Relaxed structures: Pd8Al21 with Au on 8 of 16 Pd sites and Bi on 4 of 42 Al sites

The cell and atoms relaxed within their starting symmetry. The learned potential PET-MAD chose the sites of any additives.

The crystal (Al38Au8Bi4Pd8), relaxed in r2SCAN:
{"group": "C2/c", "cell": {"a": 18.805, "b": 10.89, "c": 13.02, "beta": 131.95}, "sites": [["Al", "4e", 0, 0.3671, 0.75], ["Al", "8f", 0.0101, 0.3487, 0.5428], ["Al", "8f", 0.0522, 0.2228, 0.3945], ["Al", "8f", 0.0695, 0.1385, 0.9104], ["Al", "8f", 0.0808, 0.0768, 0.5875], ["Al", "8f", 0.0834, 0.0351, 0.2805], ["Al", "8f", 0.2226, 0.3359, 0.1992], ["Al", "8f", 0.2314, 0.3967, 0.9951], ["Al", "8f", 0.2347, 0.4079, 0.7808], ["Al", "8f", 0.2484, 0.1775, 0.4072], ["Au", "8f", 0.1201, 0.486, 0.5264], ["Au", "8f", 0.1353, 0.2338, 0.7933], ["Bi", "8f", 0.103, 0.402, 0.2822], ["Pd", "8f", 0.0973, 0.1616, 0.128], ["Pd", "8f", 0.1969, 0.0869, 0.5443]]}
